Relaxed surfaces of SnPt3 (Pm-3m)

Miller indices refer to the conventional cell with roughly a = 4.0 Å. A slab's termination, or an adsorbate's site, needn't be the most stable one. Unless it was free, the lattice is the bulk crystal's, which may come from another functional.

A (211) slab (42 Pt and 14 Sn atoms), relaxed in r2SCAN:
56
Lattice="5.6926 0 0 0 13.944 0 0 0 25.7832" pbc="T T F"
Sn 2.846 11.877 7.21
Pt 0 11.873 7.413
Pt 1.454 0.181 8.068
Pt 4.239 0.181 8.068
Pt 1.467 7.112 8.212
Pt 4.225 7.112 8.212
Sn 0 9.332 8.439
Sn 0 2.471 8.607
Pt 2.846 9.497 8.617
Pt 2.846 2.382 8.828
Pt 1.422 4.642 9.521
Pt 4.271 4.642 9.521
Pt 1.421 11.627 9.688
Pt 4.272 11.627 9.688
Sn 2.846 0.04 10.445
Pt 0 0.025 10.476
Pt 0 6.868 10.515
Sn 2.846 6.952 10.468
Pt 1.41 9.253 11.174
Pt 4.282 9.253 11.174
Pt 1.403 2.372 11.252
Pt 4.289 2.372 11.252
Sn 0 4.638 12.071
Pt 2.846 4.657 12.087
Sn 0 11.594 12.109
Pt 2.846 11.591 12.077
Pt 1.423 0 12.892
Pt 4.269 0 12.892
Pt 1.423 6.972 12.892
Pt 4.269 6.972 12.892
Sn 2.846 2.35 13.674
Pt 0 2.353 13.706
Pt 0 9.287 13.697
Sn 2.846 9.306 13.712
Pt 1.443 11.572 14.531
Pt 4.249 11.572 14.531
Pt 1.436 4.691 14.61
Pt 4.257 4.691 14.61
Sn 0 6.992 15.316
Pt 2.846 7.076 15.268
Sn 0 13.904 15.338
Pt 2.846 13.919 15.307
Pt 1.425 2.317 16.095
Pt 4.267 2.317 16.095
Pt 1.425 9.302 16.262
Pt 4.268 9.302 16.262
Pt 0 11.562 16.956
Pt 0 4.447 17.166
Sn 2.846 11.473 17.177
Sn 2.846 4.612 17.345
Pt 1.379 6.832 17.571
Pt 4.314 6.832 17.571
Pt 1.392 13.763 17.716
Pt 4.3 13.763 17.716
Pt 2.846 2.071 18.37
Sn 0 2.067 18.573

A (311) slab (27 Pt and 9 Sn atoms), relaxed in r2SCAN:
36
Lattice="5.6926 0 0 2.8463 9.4401 0 0 0 23.9893" pbc="T T F"
Sn 2.846 4.429 7.128
Pt 5.693 4.368 7.373
Pt 4.323 9.093 7.403
Pt 7.062 9.093 7.403
Sn 5.693 1.763 8.068
Pt 2.846 1.935 8.197
Pt 4.247 6.483 8.317
Pt 7.138 6.483 8.317
Pt 1.437 3.883 9.618
Pt 4.256 3.883 9.618
Pt 2.846 8.483 9.647
Sn 5.693 8.563 9.619
Pt 1.409 1.284 10.667
Pt 4.283 1.284 10.667
Sn 2.846 5.988 10.803
Pt 5.693 5.992 10.841
Pt 2.846 3.433 11.995
Sn 5.693 3.433 11.995
Pt 4.269 8.153 11.995
Pt 7.116 8.153 11.995
Pt 5.693 0.874 13.148
Sn 2.846 0.877 13.186
Pt 4.283 5.581 13.322
Pt 7.102 5.581 13.322
Pt 5.693 7.822 14.342
Pt 1.437 2.983 14.371
Pt 4.256 2.983 14.371
Sn 2.846 7.743 14.37
Pt 1.446 0.382 15.672
Pt 4.247 0.382 15.672
Pt 2.846 4.931 15.792
Sn 5.693 5.102 15.922
Pt 5.693 2.498 16.616
Pt 4.216 7.213 16.586
Pt 7.169 7.213 16.586
Sn 2.846 2.437 16.861

A (221) slab (48 Pt and 16 Sn atoms), relaxed in r2SCAN:
64
Lattice="5.6926 0 0 0 17.0778 0 0 0 25.0141" pbc="T T F"
Sn 2.846 15.872 7.214
Pt 0 15.957 7.358
Pt 1.411 13.663 7.92
Pt 4.281 13.663 7.92
Pt 1.381 5.024 8.031
Pt 4.311 5.024 8.031
Sn 0 11.353 8.219
Sn 2.846 2.744 8.382
Pt 2.846 11.417 8.539
Pt 0 2.709 8.569
Pt 1.448 0.442 9.072
Pt 4.245 0.442 9.072
Pt 1.394 9.196 9.159
Pt 4.299 9.196 9.159
Sn 2.846 6.945 9.268
Pt 0 6.751 9.649
Sn 0 15.138 9.908
Pt 2.846 15.155 9.96
Pt 1.43 4.321 10.585
Pt 4.263 4.321 10.585
Pt 1.411 12.764 10.587
Pt 4.282 12.764 10.587
Sn 0 1.902 11.139
Pt 2.846 1.926 11.054
Sn 2.846 10.459 11.17
Pt 0 10.432 11.327
Pt 1.44 7.995 11.707
Pt 4.252 7.995 11.707
Pt 1.422 16.671 11.862
Pt 4.27 16.671 11.862
Sn 0 5.756 12.417
Pt 2.846 5.69 12.493
Pt 0 14.234 12.521
Sn 2.846 14.168 12.597
Pt 1.424 3.253 13.152
Pt 4.268 3.253 13.152
Pt 1.406 11.929 13.307
Pt 4.287 11.929 13.307
Pt 2.846 9.492 13.687
Sn 0 9.465 13.844
Sn 2.846 0.944 13.875
Pt 0 0.921 13.961
Pt 1.436 7.16 14.427
Pt 4.257 7.16 14.427
Pt 1.416 15.603 14.429
Pt 4.276 15.603 14.429
Pt 0 4.77 15.054
Sn 2.846 4.786 15.106
Pt 2.846 13.173 15.365
Sn 0 12.979 15.747
Pt 1.399 2.405 15.942
Pt 4.294 2.405 15.942
Pt 1.452 10.728 15.855
Pt 4.24 10.728 15.855
Pt 2.846 0.137 16.445
Pt 0 8.507 16.475
Sn 0 0.102 16.632
Sn 2.846 8.571 16.795
Pt 1.465 14.9 16.983
Pt 4.228 14.9 16.983
Pt 1.435 6.261 17.095
Pt 4.258 6.261 17.095
Pt 2.846 3.967 17.656
Sn 0 4.052 17.8

A (221) slab (24 Pt and 8 Sn atoms), relaxed in r2SCAN with the first 12 atoms held:
32
Lattice="5.6926 0 0 2.8463 8.5389 0 0 0 24.3432" pbc="T T F"
Pt 1.423 4.269 10.494
Pt 4.269 4.269 10.494
Pt 2.846 1.898 11.165
Sn 5.693 1.898 11.165
Pt 4.269 8.065 11.836
Pt 7.116 8.065 11.836
Pt 2.846 5.693 12.507
Sn 5.693 5.693 12.507
Pt 1.423 3.321 13.178
Pt 4.269 3.321 13.178
Sn 2.846 0.949 13.849
Pt 5.693 0.949 13.849
Sn 5.693 7.368 7.182
Pt 2.846 7.453 7.361
Pt 4.259 5.121 7.853
Pt 7.127 5.121 7.853
Sn 2.846 2.812 8.34
Pt 5.693 2.817 8.525
Pt 1.449 0.525 9.074
Pt 4.243 0.525 9.074
Sn 2.846 6.627 9.86
Pt 5.693 6.651 9.858
Pt 4.253 7.091 14.427
Pt 7.132 7.091 14.427
Pt 5.693 4.711 15.246
Sn 2.846 4.647 15.521
Pt 1.419 2.37 15.844
Pt 4.274 2.37 15.844
Pt 2.846 0.151 16.43
Sn 5.693 0.17 16.699
Pt 4.309 6.412 16.992
Pt 7.076 6.412 16.992

A (211) slab (21 Pt and 7 Sn atoms), relaxed in r2SCAN with the first 12 atoms held:
28
Lattice="5.6926 0 0 0 6.972 0 0 0 24.9615" pbc="T T F"
Pt 0 0 10.427
Sn 2.846 0 10.427
Pt 1.423 2.324 11.248
Pt 4.269 2.324 11.248
Sn 0 4.648 12.07
Pt 2.846 4.648 12.07
Pt 1.423 0 12.892
Pt 4.269 0 12.892
Pt 0 2.324 13.713
Sn 2.846 2.324 13.713
Pt 1.423 4.648 14.535
Pt 4.269 4.648 14.535
Sn 2.846 4.867 7.196
Pt 0 4.915 7.4
Pt 1.482 0.178 8.033
Pt 4.211 0.178 8.033
Sn 0 2.393 8.457
Pt 2.846 2.467 8.677
Pt 1.426 4.629 9.663
Pt 4.266 4.629 9.663
Sn 0 0.028 15.318
Pt 2.846 0.058 15.253
Pt 1.43 2.312 16.249
Pt 4.262 2.312 16.249
Pt 0 4.536 16.971
Sn 2.846 4.476 17.196
Pt 1.422 6.789 17.555
Pt 4.271 6.789 17.555

A (210) slab (42 Pt and 14 Sn atoms), relaxed in r2SCAN:
56
Lattice="8.0506 0 0 0 9.0008 0 0 0 26.8811" pbc="T T F"
Sn 0.01 5.459 7.307
Pt 2.073 0.843 7.507
Pt 0.027 8.033 8.134
Pt 1.856 3.618 8.165
Pt 6.156 3.766 8.3
Pt 4.005 8.115 8.332
Sn 7.939 1.801 8.644
Sn 4.168 1.954 8.66
Pt 2.056 6.282 8.848
Pt 6.004 6.441 8.958
Pt 6.079 0.228 9.675
Pt 3.985 4.57 9.747
Pt 0.038 4.57 10.043
Pt 1.943 8.934 9.962
Pt 2.076 2.665 10.711
Sn 8.027 7.213 10.726
Pt 5.972 2.749 10.828
Sn 4.011 7.168 10.797
Pt 4.038 0.869 11.544
Pt 8.031 0.967 11.58
Pt 2.068 5.416 11.686
Pt 5.985 5.392 11.669
Pt 6.045 8.1 12.45
Sn 3.988 3.589 12.528
Sn 0.023 3.569 12.602
Pt 2.009 8.138 12.584
Pt 2.015 1.841 13.416
Pt 0.004 6.311 13.389
Pt 6.04 1.76 13.465
Pt 4.029 6.29 13.492
Sn 4.048 0.031 14.279
Pt 6.035 4.463 14.297
Sn 8.013 0.011 14.353
Pt 2.019 4.501 14.431
Pt 1.96 7.209 15.212
Pt 6.093 7.185 15.195
Pt 4.006 2.634 15.301
Pt 0.013 2.731 15.337
Pt 1.947 0.852 16.053
Sn 8.036 5.433 16.084
Pt 6.102 0.935 16.171
Sn 4.002 5.388 16.155
Pt 4.063 8.031 16.838
Pt 5.968 3.667 16.919
Pt 8.01 8.031 17.135
Pt 2.054 3.372 17.206
Pt 1.979 6.16 17.923
Pt 6.081 6.319 18.033
Sn 0.143 1.646 18.221
Sn 3.914 1.8 18.237
Pt 8.031 4.486 18.55
Pt 2.131 8.835 18.581
Pt 4.052 4.568 18.747
Pt 5.882 8.984 18.716
Pt 6.098 2.757 19.374
Sn 4.035 7.142 19.574
